Relaxed structures from a DFT study of the etch step (*O)2Si(CH3)2 + HF(g) + NH3(g) → (*O)SiF(CH3)2 + *OH + NH3(g) (HF breaking the Si-O back bond, with NH3 as the proton's relay) on amorphous SiO2 with 4.1 Si-CH3 per nm²

They can include metastable forms, forms that only their symmetry keeps from distorting, and reference structures, such as a clean host or a free molecule. Many lattices were held, and may come from another functional. Learned potentials proposed many of the starting structures, and made any amorphous part.

A slab (6 C, 1 F, 28 H, 1 N, 54 O and 29 Si atoms), relaxed in r2SCAN+rVV10 with the first 34 atoms held:
119
Lattice="12.0481 0 0 -0.1842 12.0409 0 0 0 27.5" pbc="T T F"
H 6.495 8.504 6
H 1.397 2.37 6.221
H 5.891 4.253 6.189
H 11.44 11.547 6.235
O 0.269 11.591 6.618
O 0.771 2.226 6.933
O 8.161 3.645 7.092
H 10.633 4.226 7.212
Si 6.606 3.958 7.436
Si 6.571 8.685 7.449
Si 0.771 0.764 7.654
O 7.192 10.182 7.743
H 2.94 4.14 7.884
Si 9.444 3.98 8.027
O 5.941 2.668 8.148
O 7.549 7.546 8.092
O 5.076 8.57 8.086
O 2.237 0.405 8.21
O 6.488 5.182 8.481
O 9.145 0.083 8.704
O 11.695 0.874 8.784
O 9.067 5.368 8.81
O 3.884 10.753 8.875
O 9.703 2.679 8.951
Si 7.654 6.183 8.968
Si 7.948 10.878 9
Si 3.326 0.06 9.347
Si 10.2 1.178 9.301
Si 4.285 9.267 9.312
O 8.806 9.659 9.647
O 2.968 8.441 9.835
O 6.863 11.426 10.101
O 5.329 9.28 10.562
O 2.308 11.819 10.685
Si 2.997 4.302 9.332
O 2.997 5.896 9.479
O 4.47 1.164 9.658
Si 5.356 2.517 9.666
O 4.365 3.743 9.995
O 1.775 3.619 10.152
O 7.333 6.446 10.533
Si 2.837 7.031 10.588
O 6.512 2.62 10.815
O 10.334 1.085 10.901
Si 9.224 9.485 11.206
O 1.406 6.811 11.316
O 10.698 10.057 11.445
O 11.708 3.272 11.572
O 4.138 7.028 11.584
Si 1.276 3.34 11.673
O 9.045 7.971 11.714
Si 7.103 11.45 11.711
O 9.018 3.143 11.809
Si 10.441 2.334 11.932
Si 4.977 8.406 11.918
Si 7.581 2.397 12.017
Si 7.707 7.086 11.971
Si 2.027 0.321 12.133
O 7.931 0.832 12.066
O 8.194 10.344 12.095
O 1.988 1.963 12.208
O 0.337 11.87 12.36
O 6.414 7.95 12.511
O 1.672 4.601 12.65
O 5.876 11.221 12.735
Si 1.169 6.161 12.797
O 3.963 9.256 12.84
Si 11.451 10.624 12.759
H 4.524 5.34 12.891
H 4.083 3.783 13.121
O 8.05 6 13.097
O 0.323 9.375 13.21
O 2.8 11.673 13.247
O 10.732 1.788 13.41
O 11.727 6.19 13.436
O 7.05 2.727 13.522
N 4.602 4.553 13.531
H 5.576 4.264 13.56
O 1.961 7.224 13.755
Si 3.384 10.312 13.935
O 10.4 11.217 13.862
H 10.376 4.318 14.189
H 8.89 3.459 14.301
Si 1.169 8.552 14.325
Si 5.999 11.193 14.4
Si 10.32 0.675 14.517
Si 8.573 5.864 14.656
H 7.132 9.087 14.681
H 8.329 10.373 14.708
C 9.453 4.247 14.769
O 6.207 0.679 14.906
O 8.759 1 14.867
Si 7.339 1.822 14.902
H 3.962 4.832 14.909
O 2.269 9.591 14.862
O 4.574 10.656 14.941
Si 11.357 6.623 15.013
O 9.765 6.949 15.009
C 7.327 10.102 15.032
O 0.084 8.024 15.389
H 6.289 5.541 15.592
H 6.807 7.22 15.656
H 0.372 0.715 15.769
H 9.713 3.961 15.788
F 3.541 4.97 15.799
C 7.148 6.188 15.781
H 11.916 4.343 15.882
C 11.36 0.828 16.02
H 7.293 10.096 16.126
C -0.011 5.379 16.196
H 1.065 5.568 16.288
C 7.051 2.791 16.431
H 6.044 3.223 16.397
H 11.229 1.8 16.502
H 7.758 3.586 16.646
H 11.108 0.051 16.746
H 7.435 6.068 16.83
H 11.598 5.494 17.192
H 7.066 2.083 17.266

A slab (6 C, 1 F, 28 H, 1 N, 54 O and 29 Si atoms), relaxed in r2SCAN+rVV10 with the first 34 atoms held:
119
Lattice="12.0481 0 0 -0.1842 12.0409 0 0 0 27.5" pbc="T T F"
H 6.495 8.504 6
H 1.397 2.37 6.221
H 5.891 4.253 6.189
H 11.44 11.547 6.235
O 0.269 11.591 6.618
O 0.771 2.226 6.933
O 8.161 3.645 7.092
H 10.633 4.226 7.212
Si 6.606 3.958 7.436
Si 6.571 8.685 7.449
Si 0.771 0.764 7.654
O 7.192 10.182 7.743
H 2.94 4.14 7.884
Si 9.444 3.98 8.027
O 5.941 2.668 8.148
O 7.549 7.546 8.092
O 5.076 8.57 8.086
O 2.237 0.405 8.21
O 6.488 5.182 8.481
O 9.145 0.083 8.704
O 11.695 0.874 8.784
O 9.067 5.368 8.81
O 3.884 10.753 8.875
O 9.703 2.679 8.951
Si 7.654 6.183 8.968
Si 7.948 10.878 9
Si 3.326 0.06 9.347
Si 10.2 1.178 9.301
Si 4.285 9.267 9.312
O 8.806 9.659 9.647
O 2.968 8.441 9.835
O 6.863 11.426 10.101
O 5.329 9.28 10.562
O 2.308 11.819 10.685
Si 3 4.291 9.332
O 3.032 5.886 9.474
O 4.476 1.16 9.657
Si 5.37 2.504 9.671
O 4.37 3.731 10.009
O 1.778 3.61 10.154
O 7.323 6.444 10.536
Si 2.841 7.027 10.572
O 10.349 1.104 10.901
O 6.49 2.633 10.863
Si 9.222 9.465 11.202
O 1.41 6.785 11.28
O 10.697 10.046 11.419
O 11.72 3.267 11.611
O 4.142 7.026 11.581
Si 1.287 3.321 11.679
O 9.047 7.95 11.692
Si 7.107 11.427 11.713
O 9.013 3.135 11.853
Si 4.976 8.423 11.918
O 7.963 0.804 12.016
Si 10.442 2.331 11.962
Si 7.703 7.083 11.99
Si 2.02 0.307 12.135
Si 7.592 2.359 12.054
O 8.192 10.317 12.096
O 2.006 1.951 12.215
H 5.234 4.05 12.237
O 0.322 11.875 12.329
O 6.405 7.979 12.503
O 1.731 4.587 12.643
H 4.642 5.554 12.576
Si 11.464 10.604 12.725
O 5.875 11.211 12.734
Si 1.15 6.134 12.755
O 3.919 9.247 12.813
N 4.914 4.653 12.993
O 7.955 6.029 13.138
O 0.378 9.367 13.125
O 11.697 6.14 13.32
O 2.765 11.647 13.265
O 10.722 1.769 13.436
H 4.087 4.23 13.412
O 7.013 2.607 13.544
H 5.695 4.78 13.744
O 1.943 7.174 13.738
Si 3.344 10.276 13.938
O 10.43 11.173 13.851
Si 1.13 8.511 14.282
H 10.114 4.355 14.385
Si 5.979 11.144 14.404
Si 10.304 0.619 14.509
H 8.678 3.454 14.634
H 8.301 10.299 14.667
O 8.727 0.87 14.807
F 6.609 4.974 14.82
Si 8.241 5.885 14.802
O 9.669 6.901 14.822
H 7.092 9.025 14.756
O 6.166 0.617 14.943
Si 7.334 1.732 14.938
Si 11.22 6.591 14.875
O 2.237 9.529 14.859
O 4.549 10.595 14.93
C 9.221 4.305 15.011
C 7.307 10.058 15.035
O -0.011 7.985 15.275
H 11.892 4.328 15.723
H 0.322 0.686 15.819
C 11.302 0.79 16.038
H 9.533 4.108 16.037
H 6.445 7.182 15.996
C 11.938 5.36 16.07
H 7.308 10.111 16.128
H 0.939 5.623 16.238
C 7.452 6.826 16.228
H 11.143 1.765 16.505
H 6.835 3.616 16.465
C 7.191 2.593 16.56
H 8.06 7.656 16.587
H 11.038 0.016 16.764
H 11.435 5.415 17.04
H 7.323 6.108 17.048
H 8.149 2.604 17.081
H 6.481 2.023 17.166

A slab (6 C, 1 F, 28 H, 1 N, 54 O and 29 Si atoms), relaxed in r2SCAN+rVV10 with the first 34 atoms held:
119
Lattice="12.0481 0 0 -0.1842 12.0409 0 0 0 27.5" pbc="T T F"
H 6.495 8.504 6
H 1.397 2.37 6.221
H 5.891 4.253 6.189
H 11.44 11.547 6.235
O 0.269 11.591 6.618
O 0.771 2.226 6.933
O 8.161 3.645 7.092
H 10.633 4.226 7.212
Si 6.606 3.958 7.436
Si 6.571 8.685 7.449
Si 0.771 0.764 7.654
O 7.192 10.182 7.743
H 2.94 4.14 7.884
Si 9.444 3.98 8.027
O 5.941 2.668 8.148
O 7.549 7.546 8.092
O 5.076 8.57 8.086
O 2.237 0.405 8.21
O 6.488 5.182 8.481
O 9.145 0.083 8.704
O 11.695 0.874 8.784
O 9.067 5.368 8.81
O 3.884 10.753 8.875
O 9.703 2.679 8.951
Si 7.654 6.183 8.968
Si 7.948 10.878 9
Si 3.326 0.06 9.347
Si 10.2 1.178 9.301
Si 4.285 9.267 9.312
O 8.806 9.659 9.647
O 2.968 8.441 9.835
O 6.863 11.426 10.101
O 5.329 9.28 10.562
O 2.308 11.819 10.685
Si 3 4.292 9.332
O 3.031 5.887 9.474
O 4.475 1.16 9.657
Si 5.369 2.505 9.67
O 4.369 3.732 10.008
O 1.778 3.61 10.154
O 7.322 6.445 10.535
Si 2.839 7.027 10.573
O 10.346 1.104 10.902
O 6.489 2.634 10.863
Si 9.22 9.466 11.203
O 1.408 6.785 11.28
O 10.693 10.052 11.424
O 11.72 3.266 11.607
O 4.14 7.026 11.581
Si 1.286 3.322 11.678
O 9.045 7.951 11.694
Si 7.105 11.428 11.713
O 9.011 3.137 11.849
Si 4.974 8.423 11.917
O 7.959 0.806 12.02
Si 10.439 2.334 11.959
Si 7.702 7.083 11.991
Si 2.018 0.309 12.134
Si 7.59 2.362 12.054
O 8.188 10.319 12.096
O 2.008 1.953 12.215
H 5.24 4.057 12.226
O 0.318 11.883 12.325
O 6.403 7.979 12.504
O 1.727 4.588 12.644
H 4.636 5.553 12.578
Si 11.461 10.613 12.728
O 5.87 11.21 12.729
Si 1.146 6.135 12.755
O 3.916 9.247 12.812
N 4.914 4.65 12.988
O 7.951 6.026 13.136
O 0.378 9.378 13.126
O 11.692 6.139 13.321
O 2.76 11.646 13.265
O 10.716 1.777 13.435
H 4.091 4.216 13.402
O 7.012 2.615 13.544
H 5.692 4.779 13.741
O 1.936 7.177 13.738
Si 3.341 10.275 13.938
O 10.431 11.184 13.857
Si 1.125 8.516 14.281
H 10.101 4.354 14.4
Si 5.976 11.146 14.399
Si 10.3 0.631 14.513
H 8.667 3.455 14.669
H 8.299 10.303 14.653
O 8.722 0.879 14.813
F 6.6 4.982 14.821
Si 8.23 5.89 14.803
O 9.66 6.906 14.816
H 7.091 9.03 14.75
O 6.159 0.621 14.933
Si 7.325 1.737 14.938
Si 11.211 6.597 14.872
O 2.237 9.528 14.861
O 4.547 10.595 14.928
C 9.209 4.313 15.029
C 7.307 10.063 15.027
O -0.02 7.991 15.269
H 11.873 4.339 15.747
H 0.318 0.721 15.823
C 11.298 0.824 16.039
H 6.434 7.192 15.992
H 9.524 4.132 16.057
C 11.925 5.376 16.078
H 7.314 10.117 16.12
H 0.928 5.634 16.239
C 7.442 6.839 16.224
H 11.134 1.808 16.488
H 6.77 3.606 16.463
C 7.162 2.595 16.56
H 8.049 7.67 16.58
H 11.035 0.063 16.779
H 11.426 5.447 17.049
H 7.315 6.122 17.046
H 8.121 2.644 17.079
H 6.475 2.002 17.169

A slab (6 C, 1 F, 28 H, 1 N, 54 O and 29 Si atoms), relaxed in r2SCAN+rVV10 with the first 34 atoms held:
119
Lattice="12.0481 0 0 -0.1842 12.0409 0 0 0 27.5" pbc="T T F"
H 6.495 8.504 6
H 1.397 2.37 6.221
H 5.891 4.253 6.189
H 11.44 11.547 6.235
O 0.269 11.591 6.618
O 0.771 2.226 6.933
O 8.161 3.645 7.092
H 10.633 4.226 7.212
Si 6.606 3.958 7.436
Si 6.571 8.685 7.449
Si 0.771 0.764 7.654
O 7.192 10.182 7.743
H 2.94 4.14 7.884
Si 9.444 3.98 8.027
O 5.941 2.668 8.148
O 7.549 7.546 8.092
O 5.076 8.57 8.086
O 2.237 0.405 8.21
O 6.488 5.182 8.481
O 9.145 0.083 8.704
O 11.695 0.874 8.784
O 9.067 5.368 8.81
O 3.884 10.753 8.875
O 9.703 2.679 8.951
Si 7.654 6.183 8.968
Si 7.948 10.878 9
Si 3.326 0.06 9.347
Si 10.2 1.178 9.301
Si 4.285 9.267 9.312
O 8.806 9.659 9.647
O 2.968 8.441 9.835
O 6.863 11.426 10.101
O 5.329 9.28 10.562
O 2.308 11.819 10.685
Si 2.995 4.301 9.338
O 2.966 5.894 9.498
O 4.466 1.168 9.66
Si 5.358 2.519 9.667
O 4.37 3.75 9.992
O 1.784 3.608 10.17
O 7.283 6.514 10.493
Si 2.823 7.037 10.601
O 6.513 2.614 10.819
O 10.354 1.097 10.904
Si 9.218 9.437 11.209
O 1.388 6.824 11.344
O 10.709 9.976 11.473
O 11.702 3.304 11.587
O 4.123 7.034 11.597
Si 1.272 3.342 11.687
O 9.02 7.93 11.742
Si 7.124 11.442 11.709
O 9.018 3.143 11.824
Si 10.444 2.348 11.938
Si 4.974 8.41 11.913
Si 7.584 2.394 12.022
Si 7.663 7.055 11.974
Si 2.029 0.308 12.138
O 7.945 0.828 12.061
O 8.217 10.339 12.088
O 1.933 1.943 12.224
O 0.375 11.767 12.397
O 6.402 7.978 12.521
O 1.676 4.604 12.672
O 5.908 11.203 12.746
Si 1.182 6.167 12.826
O 3.95 9.276 12.816
Si 11.443 10.556 12.792
O 7.893 5.879 13.028
H 4.753 5.554 13.166
O 2.851 11.715 13.246
O 0.243 9.289 13.335
O 10.751 1.792 13.414
H 7.002 5.59 13.426
O 7.049 2.697 13.53
O 11.782 6.201 13.583
O 2.031 7.223 13.757
N 5.413 5.239 13.873
Si 3.421 10.343 13.915
O 10.388 11.205 13.858
H 5.285 4.24 13.997
H 8.567 3.966 14.429
H 10.23 4.399 14.417
Si 1.237 8.538 14.37
Si 6.047 11.151 14.406
Si 10.334 0.664 14.504
H 5.176 5.703 14.743
H 8.356 10.275 14.677
H 7.128 9.014 14.797
O 2.299 9.635 14.843
O 6.253 0.633 14.931
O 8.784 0.998 14.879
Si 7.358 1.803 14.896
O 4.61 10.635 14.939
C 9.396 4.195 15.092
C 7.36 10.051 15.055
Si 11.609 6.538 15.214
O 10.068 6.826 15.604
O 0.337 7.94 15.563
H 9.653 3.326 15.698
H 0.387 0.665 15.758
F 7.532 6.255 15.85
H 1.446 5.179 15.927
C 11.378 0.793 16.012
H -0.019 4.199 15.983
Si 9.006 5.688 16.105
H 7.369 10.133 16.147
H 6.826 3.85 16.202
C 0.381 5.194 16.182
C 7.048 2.803 16.418
H 11.265 1.758 16.513
H 11.114 0.008 16.725
H 6.18 2.373 16.925
H 7.888 2.769 17.114
H 0.311 5.394 17.255
C 9.122 5.467 17.939
H 10.047 4.961 18.23
H 8.284 4.882 18.325
H 9.103 6.442 18.435

A slab (6 C, 1 F, 28 H, 1 N, 54 O and 29 Si atoms), relaxed in r2SCAN+rVV10 with the first 34 atoms held:
119
Lattice="12.0481 0 0 -0.1842 12.0409 0 0 0 27.5" pbc="T T F"
H 6.495 8.504 6
H 1.397 2.37 6.221
H 5.891 4.253 6.189
H 11.44 11.547 6.235
O 0.269 11.591 6.618
O 0.771 2.226 6.933
O 8.161 3.645 7.092
H 10.633 4.226 7.212
Si 6.606 3.958 7.436
Si 6.571 8.685 7.449
Si 0.771 0.764 7.654
O 7.192 10.182 7.743
H 2.94 4.14 7.884
Si 9.444 3.98 8.027
O 5.941 2.668 8.148
O 7.549 7.546 8.092
O 5.076 8.57 8.086
O 2.237 0.405 8.21
O 6.488 5.182 8.481
O 9.145 0.083 8.704
O 11.695 0.874 8.784
O 9.067 5.368 8.81
O 3.884 10.753 8.875
O 9.703 2.679 8.951
Si 7.654 6.183 8.968
Si 7.948 10.878 9
Si 3.326 0.06 9.347
Si 10.2 1.178 9.301
Si 4.285 9.267 9.312
O 8.806 9.659 9.647
O 2.968 8.441 9.835
O 6.863 11.426 10.101
O 5.329 9.28 10.562
O 2.308 11.819 10.685
Si 2.997 4.303 9.332
O 2.996 5.897 9.481
O 4.469 1.165 9.658
Si 5.356 2.517 9.666
O 4.365 3.744 9.995
O 1.775 3.62 10.153
O 7.331 6.447 10.533
Si 2.836 7.032 10.59
O 6.511 2.62 10.817
O 10.334 1.085 10.901
Si 9.223 9.484 11.206
O 1.407 6.812 11.321
O 10.697 10.059 11.443
O 11.708 3.274 11.57
O 4.138 7.03 11.584
Si 1.276 3.342 11.674
O 9.044 7.97 11.715
Si 7.103 11.448 11.712
O 9.018 3.143 11.808
Si 10.442 2.335 11.931
Si 4.976 8.407 11.919
Si 7.582 2.395 12.017
Si 7.705 7.087 11.971
Si 2.028 0.324 12.132
O 7.933 0.83 12.064
O 8.194 10.342 12.096
O 1.989 1.965 12.207
O 0.337 11.873 12.357
O 6.414 7.952 12.512
O 1.67 4.602 12.652
O 5.878 11.221 12.737
H 4.554 5.317 12.82
Si 1.171 6.162 12.804
O 3.961 9.259 12.84
Si 11.453 10.625 12.755
H 4.128 3.756 13.053
O 8.044 5.998 13.096
O 0.329 9.378 13.198
O 2.802 11.678 13.247
O 10.736 1.789 13.408
O 11.729 6.19 13.445
O 7.054 2.722 13.524
N 4.614 4.541 13.475
H 5.589 4.268 13.552
O 1.96 7.231 13.758
Si 3.383 10.316 13.934
O 10.406 11.217 13.861
H 10.385 4.321 14.185
H 8.897 3.462 14.289
Si 1.167 8.559 14.321
Si 6.001 11.189 14.402
Si 10.326 0.674 14.514
Si 8.573 5.861 14.653
H 7.145 9.085 14.675
H 8.332 10.379 14.728
C 9.46 4.248 14.761
H 3.895 4.846 14.807
O 6.212 0.675 14.91
O 8.764 0.993 14.861
Si 7.346 1.816 14.901
O 2.265 9.599 14.861
O 4.574 10.656 14.942
Si 11.349 6.637 15.016
O 9.756 6.958 15.001
C 7.328 10.098 15.038
O 0.075 8.04 15.384
H 6.295 5.516 15.594
F 3.41 5.008 15.661
H 6.799 7.198 15.665
H 0.377 0.741 15.765
H 9.715 3.957 15.78
C 7.15 6.169 15.785
H 11.89 4.37 15.927
C 11.364 0.836 16.017
H 7.28 10.083 16.131
C -0.034 5.411 16.223
H 1.043 5.595 16.315
C 7.067 2.779 16.436
H 6.055 3.197 16.414
H 11.218 1.804 16.503
H 7.766 3.583 16.645
H 11.125 0.052 16.741
H 7.441 6.047 16.832
H 11.567 5.55 17.212
H 7.102 2.068 17.268

A slab (6 C, 1 F, 28 H, 1 N, 54 O and 29 Si atoms), relaxed in r2SCAN+rVV10 with the first 34 atoms held:
119
Lattice="12.0481 0 0 -0.1842 12.0409 0 0 0 27.5" pbc="T T F"
H 6.495 8.504 6
H 1.397 2.37 6.221
H 5.891 4.253 6.189
H 11.44 11.547 6.235
O 0.269 11.591 6.618
O 0.771 2.226 6.933
O 8.161 3.645 7.092
H 10.633 4.226 7.212
Si 6.606 3.958 7.436
Si 6.571 8.685 7.449
Si 0.771 0.764 7.654
O 7.192 10.182 7.743
H 2.94 4.14 7.884
Si 9.444 3.98 8.027
O 5.941 2.668 8.148
O 7.549 7.546 8.092
O 5.076 8.57 8.086
O 2.237 0.405 8.21
O 6.488 5.182 8.481
O 9.145 0.083 8.704
O 11.695 0.874 8.784
O 9.067 5.368 8.81
O 3.884 10.753 8.875
O 9.703 2.679 8.951
Si 7.654 6.183 8.968
Si 7.948 10.878 9
Si 3.326 0.06 9.347
Si 10.2 1.178 9.301
Si 4.285 9.267 9.312
O 8.806 9.659 9.647
O 2.968 8.441 9.835
O 6.863 11.426 10.101
O 5.329 9.28 10.562
O 2.308 11.819 10.685
Si 2.996 4.303 9.332
O 2.997 5.897 9.481
O 4.471 1.164 9.658
Si 5.356 2.517 9.665
O 4.363 3.742 9.996
O 1.773 3.62 10.152
O 7.333 6.446 10.534
Si 2.836 7.032 10.59
O 6.511 2.622 10.815
O 10.335 1.086 10.901
Si 9.223 9.486 11.206
O 1.408 6.809 11.323
O 10.698 10.06 11.443
O 11.708 3.275 11.573
O 4.139 7.03 11.585
Si 1.276 3.342 11.674
O 9.044 7.972 11.716
Si 7.103 11.451 11.712
O 9.018 3.144 11.809
Si 10.442 2.335 11.932
Si 4.977 8.408 11.919
Si 7.581 2.399 12.016
Si 7.706 7.088 11.972
Si 2.029 0.323 12.132
O 7.932 0.834 12.063
O 8.194 10.345 12.095
O 1.988 1.963 12.203
O 0.339 11.87 12.36
O 6.414 7.953 12.513
O 1.676 4.6 12.653
O 5.878 11.224 12.738
Si 1.177 6.16 12.807
O 3.964 9.26 12.842
Si 11.454 10.623 12.756
H 4.548 5.353 12.868
H 4.106 3.8 13.113
O 8.043 6.001 13.099
O 0.326 9.373 13.2
O 2.806 11.679 13.245
O 10.736 1.787 13.409
O 7.049 2.727 13.522
N 4.607 4.58 13.527
O 11.737 6.184 13.453
H 5.58 4.296 13.592
O 1.965 7.232 13.758
Si 3.385 10.318 13.935
O 10.406 11.215 13.863
H 10.39 4.32 14.186
H 8.897 3.468 14.278
Si 1.17 8.558 14.322
Si 6 11.194 14.403
Si 10.322 0.673 14.513
Si 8.578 5.864 14.654
H 7.123 9.085 14.703
H 8.328 10.364 14.696
C 9.462 4.248 14.757
O 6.207 0.681 14.91
O 8.758 0.992 14.853
Si 7.343 1.819 14.898
H 3.888 4.897 14.864
O 2.267 9.6 14.86
O 4.575 10.658 14.943
Si 11.352 6.636 15.021
O 9.76 6.961 14.999
C 7.329 10.104 15.037
O 0.082 8.037 15.388
H 6.3 5.525 15.605
F 3.4 5.062 15.713
H 6.819 7.202 15.693
H 0.358 0.714 15.793
H 9.71 3.95 15.775
C 7.161 6.168 15.797
C 11.344 0.835 16.027
H 11.866 4.371 15.958
H 7.308 10.115 16.131
C -0.043 5.414 16.237
H 1.035 5.587 16.326
C 7.079 2.779 16.437
H 6.067 3.197 16.429
H 11.21 1.812 16.498
H 7.78 3.582 16.641
H 11.078 0.067 16.758
H 7.459 6.03 16.841
H 11.561 5.574 17.226
H 7.123 2.066 17.267

A slab (6 C, 1 F, 28 H, 1 N, 54 O and 29 Si atoms), relaxed in r2SCAN+rVV10 with the first 34 atoms held:
119
Lattice="12.0481 0 0 -0.1842 12.0409 0 0 0 27.5" pbc="T T F"
H 6.495 8.504 6
H 1.397 2.37 6.221
H 5.891 4.253 6.189
H 11.44 11.547 6.235
O 0.269 11.591 6.618
O 0.771 2.226 6.933
O 8.161 3.645 7.092
H 10.633 4.226 7.212
Si 6.606 3.958 7.436
Si 6.571 8.685 7.449
Si 0.771 0.764 7.654
O 7.192 10.182 7.743
H 2.94 4.14 7.884
Si 9.444 3.98 8.027
O 5.941 2.668 8.148
O 7.549 7.546 8.092
O 5.076 8.57 8.086
O 2.237 0.405 8.21
O 6.488 5.182 8.481
O 9.145 0.083 8.704
O 11.695 0.874 8.784
O 9.067 5.368 8.81
O 3.884 10.753 8.875
O 9.703 2.679 8.951
Si 7.654 6.183 8.968
Si 7.948 10.878 9
Si 3.326 0.06 9.347
Si 10.2 1.178 9.301
Si 4.285 9.267 9.312
O 8.806 9.659 9.647
O 2.968 8.441 9.835
O 6.863 11.426 10.101
O 5.329 9.28 10.562
O 2.308 11.819 10.685
Si 2.995 4.302 9.332
O 2.994 5.896 9.48
O 4.47 1.164 9.658
Si 5.356 2.517 9.664
O 4.363 3.743 9.995
O 1.774 3.616 10.153
O 7.334 6.447 10.533
Si 2.836 7.031 10.589
O 6.513 2.623 10.811
O 10.334 1.085 10.902
Si 9.224 9.487 11.206
O 1.407 6.811 11.321
O 10.698 10.061 11.446
O 11.71 3.27 11.577
O 4.139 7.028 11.583
Si 1.278 3.339 11.676
O 9.046 7.973 11.715
Si 7.102 11.45 11.711
O 9.019 3.143 11.81
Si 10.442 2.333 11.935
Si 4.977 8.406 11.918
Si 7.581 2.399 12.013
Si 7.708 7.088 11.971
Si 2.029 0.321 12.134
O 7.929 0.833 12.063
O 8.194 10.345 12.095
O 1.991 1.962 12.208
O 0.339 11.87 12.365
O 6.415 7.952 12.512
O 1.677 4.601 12.65
O 5.876 11.221 12.735
Si 1.175 6.16 12.803
O 3.963 9.255 12.84
Si 11.451 10.625 12.762
H 4.535 5.339 12.856
H 4.135 3.769 13.074
O 8.05 6.001 13.096
O 0.321 9.374 13.209
O 2.806 11.673 13.245
O 10.73 1.786 13.413
O 11.734 6.183 13.447
O 7.045 2.73 13.516
N 4.609 4.557 13.504
H 5.589 4.299 13.573
O 1.964 7.229 13.756
Si 3.385 10.312 13.935
O 10.401 11.217 13.866
H 10.377 4.316 14.188
H 8.886 3.463 14.295
Si 1.169 8.554 14.325
Si 5.997 11.196 14.4
Si 10.309 0.673 14.518
Si 8.575 5.865 14.655
H 7.132 9.093 14.686
H 8.33 10.378 14.709
C 9.453 4.247 14.766
H 3.884 4.842 14.837
O 6.194 0.684 14.901
O 8.745 0.996 14.853
Si 7.33 1.824 14.894
O 2.267 9.595 14.862
O 4.575 10.652 14.942
Si 11.357 6.625 15.019
O 9.765 6.953 15.006
C 7.328 10.109 15.036
O 0.085 8.026 15.392
H 6.289 5.543 15.586
F 3.395 4.992 15.69
H 6.813 7.22 15.662
H 0.332 0.728 15.822
H 9.709 3.957 15.784
C 7.15 6.186 15.782
H 11.882 4.351 15.927
C 11.314 0.83 16.043
H 7.294 10.106 16.13
C -0.024 5.391 16.217
H 1.056 5.562 16.291
C 7.046 2.794 16.424
H 6.05 3.248 16.378
H 11.16 1.799 16.526
H 7.768 3.571 16.653
H 11.048 0.048 16.76
H 7.435 6.058 16.83
H 11.597 5.539 17.214
H 7.032 2.082 17.255

A slab (6 C, 1 F, 28 H, 1 N, 54 O and 29 Si atoms), relaxed in r2SCAN+rVV10 with the first 34 atoms held:
119
Lattice="12.0481 0 0 -0.1842 12.0409 0 0 0 27.5" pbc="T T F"
H 6.495 8.504 6
H 1.397 2.37 6.221
H 5.891 4.253 6.189
H 11.44 11.547 6.235
O 0.269 11.591 6.618
O 0.771 2.226 6.933
O 8.161 3.645 7.092
H 10.633 4.226 7.212
Si 6.606 3.958 7.436
Si 6.571 8.685 7.449
Si 0.771 0.764 7.654
O 7.192 10.182 7.743
H 2.94 4.14 7.884
Si 9.444 3.98 8.027
O 5.941 2.668 8.148
O 7.549 7.546 8.092
O 5.076 8.57 8.086
O 2.237 0.405 8.21
O 6.488 5.182 8.481
O 9.145 0.083 8.704
O 11.695 0.874 8.784
O 9.067 5.368 8.81
O 3.884 10.753 8.875
O 9.703 2.679 8.951
Si 7.654 6.183 8.968
Si 7.948 10.878 9
Si 3.326 0.06 9.347
Si 10.2 1.178 9.301
Si 4.285 9.267 9.312
O 8.806 9.659 9.647
O 2.968 8.441 9.835
O 6.863 11.426 10.101
O 5.329 9.28 10.562
O 2.308 11.819 10.685
Si 2.98 4.303 9.336
O 2.985 5.898 9.485
O 4.475 1.16 9.661
Si 5.351 2.521 9.665
O 4.348 3.737 9.992
O 1.75 3.637 10.16
O 7.331 6.461 10.526
Si 2.845 7.033 10.596
O 6.506 2.64 10.817
O 10.335 1.089 10.901
Si 9.228 9.494 11.204
O 1.416 6.835 11.339
O 10.707 10.062 11.43
O 11.716 3.265 11.625
O 4.145 7.03 11.586
Si 1.286 3.343 11.694
O 9.049 7.982 11.719
Si 7.107 11.46 11.709
O 9.022 3.146 11.82
Si 4.984 8.398 11.916
Si 10.442 2.324 11.951
Si 7.575 2.418 12.019
Si 7.712 7.091 11.962
Si 2.032 0.331 12.129
O 7.915 0.849 12.059
O 8.205 10.362 12.095
O 2.026 1.964 12.171
O 0.343 11.877 12.365
O 6.427 7.957 12.516
O 1.708 4.613 12.653
Si 11.466 10.62 12.743
O 5.882 11.229 12.741
Si 1.184 6.16 12.806
O 3.978 9.255 12.852
O 8.075 5.98 13.057
O 0.355 9.369 13.165
O 2.814 11.685 13.246
O 10.697 1.745 13.418
O 11.738 6.191 13.446
O 7.046 2.738 13.532
H 3.918 3.236 13.803
O 1.965 7.211 13.796
Si 3.383 10.316 13.928
O 10.416 11.176 13.863
H 10.439 4.295 14.177
H 8.964 3.415 14.303
Si 1.165 8.561 14.311
Si 5.99 11.203 14.401
Si 10.306 0.628 14.52
Si 8.592 5.822 14.607
H 4.163 1.9 14.717
N 3.677 2.795 14.686
C 9.51 4.229 14.749
H 8.309 10.331 14.674
O 8.722 0.927 14.825
H 2.168 2.7 14.8
H 7.07 9.087 14.754
O 6.167 0.701 14.907
Si 7.349 1.807 14.879
F 1.167 2.658 14.874
O 2.265 9.596 14.859
O 4.563 10.673 14.948
Si 11.335 6.647 15.004
O 9.737 6.95 14.985
C 7.312 10.112 15.049
H 4.068 3.372 15.423
H 6.321 5.373 15.41
O 0.055 8.058 15.365
H 6.725 7.082 15.56
C 7.115 6.069 15.691
H 9.775 3.969 15.774
H 0.051 4.426 15.85
H 0.266 0.595 15.909
C 11.248 0.754 16.084
H 7.32 10.159 16.142
C 11.954 5.43 16.25
H 11.139 1.744 16.534
C 7.162 2.728 16.462
H 6.163 3.166 16.534
H 7.888 3.514 16.648
H 0.875 5.79 16.61
H 10.891 0.002 16.794
H 7.34 5.934 16.752
H 11.291 5.374 17.118
H 7.245 1.987 17.262
